Relaxed structures from a DFT study of Si on Ga's site at the threading edge (a-type) dislocation in GaN (P63mc)

They can include metastable forms and reference structures, such as a clean host or a free molecule. Learned potentials proposed many of the starting structures, and made any amorphous part.

The defect in the dipole's cell (Ga339N340Si, charge -1), relaxed in r2SCAN:
680
Lattice="27.1075 0 -0.0001 1.6682 27.6389 -0.0003 0 0 10.3674" pbc="T T T"
Ga 19.439 0.171 0.004
Ga 22.788 0.173 0.002
Ga 16.047 0.341 0.008
Ga 26.204 0.354 0.002
Ga 2.511 0.547 0.002
Ga 12.656 0.538 0.004
Ga 5.91 0.705 0.003
Ga 9.27 0.704 0.003
Ga 17.816 2.943 0.001
Ga 21.125 2.888 0.001
Ga 24.442 2.938 0
Ga 0.711 3.093 0
Ga 14.461 3.103 0.001
Ga 4.133 3.294 0.001
Ga 11.055 3.311 0.001
Ga 7.598 3.472 0.003
Ga 21.159 8.387 -0.001
Ga 24.289 8.411 0
Ga 27.398 8.523 0.001
Ga 14.954 8.58 -0.001
Ga 3.327 8.729 0.001
Ga 22.707 11.169 -0.001
Ga 25.764 11.254 0
Ga 1.665 11.451 -0.001
Ga 24.222 13.975 0.003
Ga 25.675 16.887 0.002
Ga 1.532 17.164 -0.001
Ga 4.566 17.339 0.001
Ga 7.644 17.409 0.001
Ga 10.724 17.376 0
Ga 21.283 19.257 0.026
Ga 18.433 19.788 -0.001
Ga 26.988 19.873 0.001
Ga 2.948 20.053 0
Ga 12.326 20.111 0.001
Ga 6.067 20.153 0.001
Ga 9.202 20.172 0.001
Ga 17.306 22.633 0
Ga 4.373 22.846 -0.001
Ga 14.074 22.802 -0.001
Ga 7.613 22.914 0.001
Ga 10.843 22.899 0
Ga 22.769 25.01 0.016
Ga 19.283 25.231 0.024
Ga 26.269 25.247 0.001
Ga 15.902 25.412 0.004
Ga 2.575 25.451 0.001
Ga 5.932 25.595 0.001
Ga 9.247 25.641 0.002
Ga 12.557 25.576 0.002
Ga 20.388 22.547 0.104
N 21.293 19.511 1.811
N 24.097 19.545 1.848
N 21.16 8.393 1.949
N 24.291 8.418 1.949
N 18.037 8.455 1.949
N 27.402 8.535 1.948
N 14.947 8.595 1.947
N 3.333 8.748 1.94
N 11.932 8.809 1.937
N 6.159 9.155 1.893
N 9.116 9.196 1.888
N 19.648 11.214 1.938
N 22.706 11.182 1.939
N 16.615 11.349 1.94
N 25.756 11.27 1.941
N 1.654 11.47 1.94
N 13.624 11.554 1.938
N 4.586 11.782 1.926
N 10.69 11.831 1.923
N 7.633 11.927 1.92
N 21.189 13.967 1.926
N 24.212 14 1.935
N 18.182 14.098 1.93
N 27.202 14.195 1.936
N 15.202 14.313 1.936
N 3.058 14.468 1.936
N 12.226 14.532 1.934
N 6.098 14.631 1.934
N 9.18 14.65 1.933
N 22.707 16.709 1.879
N 19.724 16.822 1.917
N 25.666 16.896 1.931
N 16.768 17.07 1.928
N 1.52 17.181 1.939
N 13.772 17.264 1.938
N 4.558 17.351 1.941
N 7.64 17.418 1.941
N 10.725 17.388 1.94
N 18.402 19.812 1.919
N 27.009 19.886 1.94
N 15.391 19.992 1.937
N 2.958 20.06 1.942
N 12.316 20.118 1.944
N 6.068 20.156 1.946
N 9.198 20.175 1.947
N 20.477 22.447 1.927
N 24.994 22.488 1.918
N 17.28 22.629 1.943
N 28.253 22.697 1.944
N 19.443 0.145 1.973
N 22.791 0.147 1.972
N 16.045 0.316 1.972
N 26.208 0.323 1.965
N 2.512 0.516 1.965
N 12.65 0.514 1.968
N 5.908 0.686 1.971
N 9.265 0.688 1.972
N 17.818 2.925 1.967
N 21.126 2.872 1.965
N 24.442 2.916 1.965
N 0.713 3.064 1.965
N 14.457 3.08 1.967
N 4.133 3.262 1.97
N 11.051 3.283 1.971
N 7.595 3.464 1.984
N 19.518 5.633 1.959
N 22.765 5.621 1.959
N 16.257 5.721 1.961
N 26.036 5.69 1.961
N 2.257 5.847 1.965
N 12.943 5.888 1.965
N 5.677 6.117 1.976
N 9.529 6.164 1.975
N 4.382 22.836 1.952
N 14.053 22.798 1.951
N 7.611 22.906 1.954
N 10.833 22.893 1.954
N 22.792 24.97 1.988
N 19.28 25.198 1.983
N 26.287 25.219 1.966
N 2.584 25.425 1.96
N 15.888 25.394 1.964
N 5.932 25.576 1.962
N 9.242 25.627 1.963
N 12.548 25.562 1.963
Ga 19.463 1.997 2.596
Ga 22.784 2.001 2.594
Ga 16.104 2.148 2.598
Ga 26.16 2.157 2.595
Ga 2.461 2.35 2.597
Ga 12.716 2.349 2.599
Ga 5.894 2.539 2.601
Ga 9.297 2.543 2.601
Ga 21.136 4.715 2.594
Ga 17.867 4.768 2.594
Ga 24.412 4.758 2.593
Ga 0.627 4.896 2.595
Ga 14.56 4.914 2.594
Ga 4.021 5.092 2.6
Ga 11.176 5.117 2.599
Ga 7.589 5.323 2.638
Ga 19.578 7.474 2.594
Ga 22.732 7.462 2.594
Ga 25.885 7.528 2.595
Ga 16.442 7.561 2.594
Ga 1.9 7.668 2.597
Ga 13.347 7.71 2.595
Ga 4.93 7.877 2.597
Ga 10.343 7.918 2.594
Ga 21.167 10.229 2.592
Ga 18.091 10.295 2.592
Ga 24.255 10.253 2.593
Ga 15.053 10.439 2.592
Ga 27.32 10.372 2.594
Ga 3.225 10.585 2.591
Ga 12.061 10.648 2.589
Ga 6.144 10.948 2.591
Ga 9.143 10.98 2.588
Ga 19.65 13.046 2.587
Ga 22.705 13.008 2.588
Ga 25.758 13.099 2.593
Ga 16.633 13.191 2.587
Ga 1.655 13.307 2.59
Ga 13.649 13.399 2.587
Ga 4.62 13.594 2.592
Ga 10.677 13.64 2.591
Ga 7.645 13.724 2.591
Ga 21.185 15.789 2.574
Ga 24.219 15.817 2.588
Ga 18.183 15.937 2.583
Ga 27.224 16.023 2.589
Ga 15.217 16.16 2.585
Ga 3.085 16.295 2.592
Ga 6.116 16.448 2.593
Ga 12.221 16.359 2.591
Ga 9.179 16.468 2.593
Ga 22.657 18.512 2.565
Ga 19.797 18.681 2.574
Ga 25.635 18.71 2.584
Ga 16.852 18.918 2.584
Ga 1.482 19.015 2.592
Ga 13.826 19.101 2.59
Ga 4.538 19.179 2.592
Ga 7.64 19.245 2.592
Ga 10.747 19.217 2.592
Ga 18.87 21.611 2.592
Ga 26.725 21.705 2.586
Ga 15.631 21.819 2.586
Ga 2.805 21.886 2.586
Ga 12.424 21.95 2.588
Ga 6.016 21.987 2.589
Ga 9.222 22.008 2.59
Ga 20.948 24.132 2.635
Ga 24.611 24.283 2.596
Ga 17.532 24.438 2.59
Ga 28.045 24.514 2.589
Ga 14.183 24.626 2.59
Ga 4.293 24.666 2.59
Ga 7.6 24.741 2.591
Ga 10.883 24.728 2.591
Ga 22.773 26.855 2.597
Ga 19.371 27.013 2.608
Ga 26.205 27.053 2.592
Ga 15.975 27.221 2.596
Ga 2.516 27.254 2.593
Ga 5.909 27.415 2.594
Ga 12.596 27.402 2.594
Ga 9.256 27.471 2.594
Ga 7.65 8.442 2.718
Ga 23.81 21.213 2.676
N 19.582 7.472 4.541
N 22.732 7.463 4.542
N 25.879 7.528 4.54
N 16.452 7.555 4.54
N 1.883 7.662 4.536
N 13.369 7.695 4.534
N 4.9 7.855 4.526
N 10.382 7.89 4.522
N 7.655 8.153 4.512
N 21.168 10.218 4.534
N 24.259 10.244 4.535
N 18.089 10.279 4.534
N 15.049 10.417 4.533
N 27.325 10.359 4.535
N 3.236 10.566 4.531
N 12.053 10.626 4.528
N 6.161 10.904 4.508
N 9.13 10.939 4.505
N 19.646 13.025 4.525
N 22.71 12.993 4.525
N 25.766 13.088 4.531
N 16.621 13.165 4.527
N 1.674 13.285 4.531
N 13.633 13.371 4.53
N 4.637 13.569 4.524
N 10.662 13.615 4.522
N 7.646 13.702 4.519
N 21.189 15.763 4.512
N 24.215 15.814 4.526
N 18.174 15.906 4.516
N 27.238 16.001 4.526
N 15.2 16.128 4.528
N 3.098 16.274 4.531
N 12.207 16.336 4.53
N 6.122 16.432 4.53
N 9.173 16.451 4.53
N 22.643 18.516 4.466
N 19.781 18.628 4.493
N 25.638 18.692 4.519
N 16.827 18.88 4.523
N 1.484 18.996 4.535
N 13.812 19.081 4.535
N 4.54 19.167 4.537
N 7.638 19.236 4.538
N 10.74 19.205 4.537
N 23.734 21.288 4.501
N 18.747 21.604 4.527
N 26.739 21.709 4.543
N 15.597 21.817 4.545
N 2.813 21.888 4.544
N 6.016 21.99 4.546
N 9.217 22.01 4.546
N 12.411 21.95 4.545
N 19.462 2.019 4.561
N 22.789 2.026 4.56
N 16.108 2.168 4.561
N 26.164 2.192 4.556
N 2.463 2.386 4.56
N 12.714 2.381 4.562
N 5.895 2.564 4.57
N 9.294 2.567 4.571
N 21.138 4.729 4.552
N 17.87 4.782 4.553
N 24.412 4.776 4.552
N 0.624 4.921 4.553
N 14.568 4.93 4.554
N 4.018 5.122 4.562
N 11.181 5.142 4.563
N 7.592 5.335 4.596
N 20.999 24.131 4.59
N 24.628 24.315 4.564
N 17.527 24.475 4.557
N 28.05 24.54 4.554
N 14.177 24.649 4.555
N 4.295 24.687 4.553
N 10.879 24.744 4.554
N 7.599 24.757 4.553
N 22.781 26.881 4.571
N 19.383 27.018 4.572
N 26.213 27.094 4.558
N 2.52 27.291 4.556
N 15.971 27.257 4.56
N 5.912 27.443 4.559
N 12.591 27.429 4.561
N 9.255 27.493 4.56
Ga 18.424 19.796 5.148
Ga 19.437 0.154 5.187
Ga 22.785 0.166 5.184
Ga 16.06 0.316 5.189
Ga 26.206 0.357 5.186
Ga 2.513 0.549 5.186
Ga 12.657 0.537 5.187
Ga 5.91 0.706 5.187
Ga 9.27 0.705 5.187
Ga 17.818 2.938 5.185
Ga 21.124 2.883 5.184
Ga 24.441 2.936 5.183
Ga 0.711 3.094 5.184
Ga 14.465 3.096 5.185
Ga 4.133 3.295 5.185
Ga 11.056 3.311 5.184
Ga 7.598 3.472 5.186
Ga 19.519 5.637 5.182
Ga 22.762 5.628 5.182
Ga 16.264 5.727 5.18
Ga 26.031 5.701 5.18
Ga 2.249 5.86 5.177
Ga 12.955 5.894 5.175
Ga 5.681 6.141 5.173
Ga 9.53 6.192 5.172
Ga 18.039 8.447 5.182
Ga 21.159 8.388 5.183
Ga 24.288 8.413 5.183
Ga 27.397 8.525 5.185
Ga 14.955 8.58 5.183
Ga 3.327 8.729 5.184
Ga 11.945 8.786 5.181
Ga 6.195 9.1 5.164
Ga 9.092 9.141 5.16
Ga 19.644 11.205 5.181
Ga 22.706 11.174 5.182
Ga 16.61 11.334 5.18
Ga 25.759 11.261 5.184
Ga 1.665 11.451 5.183
Ga 13.618 11.532 5.18
Ga 4.609 11.755 5.179
Ga 10.676 11.803 5.177
Ga 7.638 11.903 5.176
Ga 21.184 13.965 5.172
Ga 24.208 14 5.176
Ga 18.175 14.091 5.174
Ga 27.216 14.176 5.182
Ga 15.193 14.292 5.177
Ga 3.078 14.447 5.182
Ga 12.215 14.511 5.181
Ga 6.109 14.615 5.182
Ga 9.177 14.635 5.181
Ga 19.728 16.846 5.152
Ga 22.671 16.766 5.163
Ga 25.67 16.885 5.173
Ga 16.767 17.052 5.173
Ga 1.53 17.162 5.182
Ga 13.77 17.247 5.18
Ga 4.566 17.338 5.184
Ga 7.644 17.409 5.184
Ga 10.724 17.376 5.184
Ga 24.048 19.559 5.155
Ga 21.27 19.754 5.18
Ga 26.993 19.877 5.17
Ga 15.405 19.982 5.178
Ga 2.953 20.053 5.184
Ga 12.322 20.112 5.184
Ga 6.069 20.153 5.185
Ga 9.201 20.173 5.185
Ga 20.655 22.13 5.241
Ga 24.989 22.487 5.164
Ga 17.294 22.633 5.184
Ga 28.255 22.709 5.181
Ga 4.383 22.848 5.184
Ga 14.059 22.804 5.183
Ga 7.614 22.915 5.185
Ga 10.837 22.9 5.184
Ga 22.755 24.973 5.191
Ga 19.329 25.131 5.194
Ga 26.278 25.255 5.184
Ga 15.906 25.411 5.186
Ga 2.581 25.456 5.185
Ga 5.934 25.597 5.185
Ga 9.247 25.643 5.185
Ga 12.556 25.578 5.185
N 26.205 0.318 7.15
N 2.511 0.514 7.15
N 21.127 2.872 7.148
N 24.442 2.915 7.148
N 0.712 3.063 7.149
N 19.518 5.633 7.143
N 22.765 5.622 7.143
N 16.258 5.722 7.145
N 26.036 5.691 7.144
N 2.256 5.847 7.148
N 12.943 5.888 7.148
N 21.16 8.394 7.132
N 24.291 8.42 7.133
N 18.038 8.457 7.132
N 27.4 8.537 7.132
N 14.947 8.595 7.131
N 3.332 8.748 7.124
N 11.932 8.809 7.121
N 6.159 9.155 7.077
N 9.116 9.196 7.072
N 19.652 11.22 7.123
N 22.706 11.187 7.123
N 16.615 11.347 7.123
N 25.753 11.276 7.124
N 1.653 11.47 7.123
N 13.624 11.554 7.122
N 4.585 11.783 7.11
N 10.69 11.831 7.107
N 7.633 11.928 7.103
N 21.202 13.987 7.108
N 24.203 14.017 7.111
N 18.181 14.091 7.113
N 27.202 14.195 7.121
N 15.204 14.314 7.12
N 3.057 14.469 7.12
N 12.226 14.532 7.118
N 6.097 14.632 7.118
N 9.18 14.65 7.117
N 19.715 16.795 7.084
N 22.723 16.822 7.133
N 25.674 16.893 7.106
N 16.771 17.073 7.116
N 1.519 17.183 7.122
N 13.773 17.265 7.121
N 4.557 17.352 7.124
N 7.64 17.418 7.125
N 10.726 17.388 7.124
N 21.374 19.354 7.104
N 24.003 19.453 7.127
N 18.434 19.811 7.095
N 26.976 19.88 7.115
N 15.401 19.992 7.121
N 2.946 20.059 7.127
N 12.319 20.118 7.129
N 6.064 20.156 7.13
N 9.198 20.175 7.131
N 24.948 22.445 7.127
N 17.297 22.623 7.143
N 28.235 22.688 7.136
N 4.376 22.834 7.138
N 14.057 22.797 7.139
N 7.61 22.905 7.139
N 10.834 22.892 7.139
N 2.579 25.421 7.145
N 15.89 25.392 7.148
N 5.931 25.574 7.146
N 9.242 25.626 7.147
N 12.549 25.561 7.147
N 19.444 0.146 7.158
N 22.791 0.146 7.155
N 16.045 0.315 7.153
N 12.651 0.513 7.152
N 5.907 0.685 7.155
N 9.265 0.688 7.156
N 17.818 2.925 7.15
N 14.457 3.08 7.15
N 4.132 3.261 7.153
N 11.051 3.282 7.155
N 7.595 3.464 7.168
N 5.676 6.117 7.16
N 9.529 6.164 7.159
N 20.555 22.414 7.151
N 22.787 24.972 7.169
N 19.282 25.192 7.157
N 26.277 25.206 7.15
Si 22.651 18.495 7.698
Ga 19.792 18.633 7.709
Ga 18.923 21.621 7.724
Ga 19.463 1.998 7.778
Ga 22.785 2 7.776
Ga 16.104 2.148 7.778
Ga 26.159 2.154 7.778
Ga 2.46 2.348 7.781
Ga 12.716 2.349 7.782
Ga 5.893 2.538 7.785
Ga 9.297 2.543 7.785
Ga 21.137 4.715 7.777
Ga 17.868 4.768 7.777
Ga 24.412 4.758 7.777
Ga 0.627 4.895 7.778
Ga 14.56 4.914 7.777
Ga 4.021 5.092 7.784
Ga 11.176 5.117 7.783
Ga 7.589 5.323 7.822
Ga 19.579 7.475 7.777
Ga 22.732 7.463 7.777
Ga 25.885 7.529 7.778
Ga 16.443 7.562 7.777
Ga 1.899 7.668 7.78
Ga 13.347 7.709 7.778
Ga 4.93 7.877 7.781
Ga 10.344 7.918 7.778
Ga 21.168 10.231 7.775
Ga 18.094 10.298 7.774
Ga 24.254 10.255 7.777
Ga 15.053 10.438 7.775
Ga 27.318 10.375 7.777
Ga 3.224 10.585 7.775
Ga 12.061 10.649 7.772
Ga 6.144 10.948 7.774
Ga 9.143 10.98 7.772
Ga 22.707 13.012 7.772
Ga 19.656 13.053 7.766
Ga 25.752 13.105 7.772
Ga 16.632 13.187 7.769
Ga 1.655 13.306 7.774
Ga 13.65 13.4 7.771
Ga 4.619 13.595 7.776
Ga 10.677 13.641 7.774
Ga 7.644 13.725 7.775
Ga 21.18 15.802 7.753
Ga 24.236 15.822 7.767
Ga 18.177 15.925 7.755
Ga 27.228 16.022 7.773
Ga 15.218 16.163 7.767
Ga 3.084 16.297 7.775
Ga 6.115 16.449 7.777
Ga 12.222 16.36 7.773
Ga 9.179 16.468 7.776
Ga 25.635 18.692 7.777
Ga 16.871 18.928 7.757
Ga 1.466 19.018 7.771
Ga 13.833 19.102 7.77
Ga 4.531 19.18 7.775
Ga 7.638 19.246 7.776
Ga 10.749 19.217 7.775
Ga 23.655 21.224 7.843
Ga 26.693 21.693 7.773
Ga 15.641 21.818 7.761
Ga 2.795 21.885 7.773
Ga 12.426 21.949 7.772
Ga 6.012 21.986 7.774
Ga 9.222 22.007 7.774
Ga 20.935 24.136 7.757
Ga 24.592 24.272 7.773
Ga 17.539 24.438 7.764
Ga 28.038 24.508 7.773
Ga 14.185 24.626 7.772
Ga 4.291 24.665 7.774
Ga 7.599 24.74 7.775
Ga 10.884 24.728 7.775
Ga 22.773 26.854 7.775
Ga 19.371 27.011 7.771
Ga 26.201 27.045 7.775
Ga 15.976 27.22 7.777
Ga 2.514 27.251 7.777
Ga 5.909 27.414 7.778
Ga 12.596 27.401 7.778
Ga 9.256 27.47 7.778
Ga 7.65 8.442 7.902
N 22.717 18.42 9.474
N 19.731 18.58 9.642
N 19.462 2.029 9.744
N 22.791 2.03 9.742
N 16.103 2.182 9.742
N 26.164 2.19 9.739
N 2.462 2.384 9.744
N 12.713 2.382 9.746
N 21.139 4.731 9.736
N 17.87 4.785 9.736
N 24.413 4.777 9.735
N 0.624 4.92 9.736
N 14.566 4.934 9.737
N 4.018 5.121 9.746
N 11.18 5.143 9.746
N 19.582 7.473 9.725
N 22.733 7.463 9.725
N 25.88 7.528 9.724
N 16.451 7.556 9.723
N 1.884 7.661 9.719
N 13.368 7.696 9.718
N 4.9 7.855 9.71
N 10.382 7.89 9.706
N 7.655 8.153 9.696
N 21.168 10.217 9.717
N 24.261 10.242 9.718
N 18.087 10.278 9.717
N 15.047 10.417 9.717
N 27.329 10.356 9.718
N 3.237 10.566 9.714
N 12.053 10.627 9.712
N 6.161 10.904 9.692
N 9.13 10.939 9.688
N 19.644 13.021 9.705
N 22.714 12.989 9.709
N 25.775 13.077 9.71
N 16.616 13.162 9.71
N 1.676 13.286 9.714
N 13.632 13.373 9.713
N 4.638 13.569 9.708
N 10.662 13.615 9.706
N 7.646 13.703 9.703
N 21.179 15.747 9.683
N 24.257 15.778 9.693
N 18.158 15.893 9.695
N 27.24 16.005 9.711
N 15.2 16.132 9.71
N 3.099 16.275 9.714
N 12.207 16.337 9.713
N 6.122 16.432 9.714
N 9.173 16.452 9.713
N 25.631 18.696 9.7
N 16.847 18.893 9.704
N 1.475 18.999 9.715
N 13.82 19.082 9.717
N 4.536 19.168 9.72
N 7.638 19.237 9.721
N 10.742 19.206 9.721
N 23.53 21.305 9.693
N 18.865 21.593 9.709
N 26.676 21.697 9.728
N 15.632 21.812 9.725
N 2.792 21.887 9.729
N 12.424 21.949 9.73
N 6.011 21.99 9.73
N 9.219 22.01 9.73
N 20.97 24.246 9.743
N 24.605 24.311 9.742
N 17.536 24.474 9.74
N 28.038 24.534 9.737
N 14.181 24.646 9.737
N 4.29 24.685 9.737
N 10.881 24.743 9.737
N 7.598 24.756 9.737
N 19.372 27.063 9.744
N 26.209 27.088 9.741
N 2.517 27.286 9.74
N 15.971 27.257 9.743
N 5.911 27.441 9.743
N 12.591 27.427 9.744
N 9.255 27.492 9.744
N 5.894 2.563 9.754
N 9.294 2.566 9.754
N 7.591 5.334 9.779
N 22.78 26.896 9.753
Ga 6.195 9.1 10.348
Ga 9.092 9.141 10.344
Ga 22.71 16.664 10.332
Ga 24.046 19.586 10.304
Ga 24.905 22.471 10.333
Ga 19.519 5.638 10.366
Ga 22.763 5.629 10.366
Ga 16.263 5.728 10.363
Ga 26.031 5.701 10.364
Ga 2.25 5.859 10.361
Ga 12.953 5.896 10.359
Ga 5.68 6.141 10.357
Ga 9.53 6.192 10.355
Ga 18.039 8.446 10.366
Ga 11.944 8.787 10.365
Ga 19.642 11.2 10.364
Ga 16.608 11.331 10.365
Ga 13.618 11.533 10.363
Ga 4.609 11.755 10.362
Ga 10.675 11.804 10.36
Ga 7.638 11.904 10.36
Ga 21.182 13.946 10.362
Ga 18.168 14.077 10.361
Ga 27.218 14.177 10.366
Ga 15.192 14.294 10.361
Ga 3.079 14.447 10.366
Ga 12.214 14.512 10.364
Ga 6.109 14.616 10.366
Ga 9.177 14.635 10.365
Ga 19.703 16.779 10.362
Ga 16.763 17.056 10.356
Ga 13.769 17.248 10.365
Ga 15.41 19.978 10.366
Ga 28.222 22.701 10.358
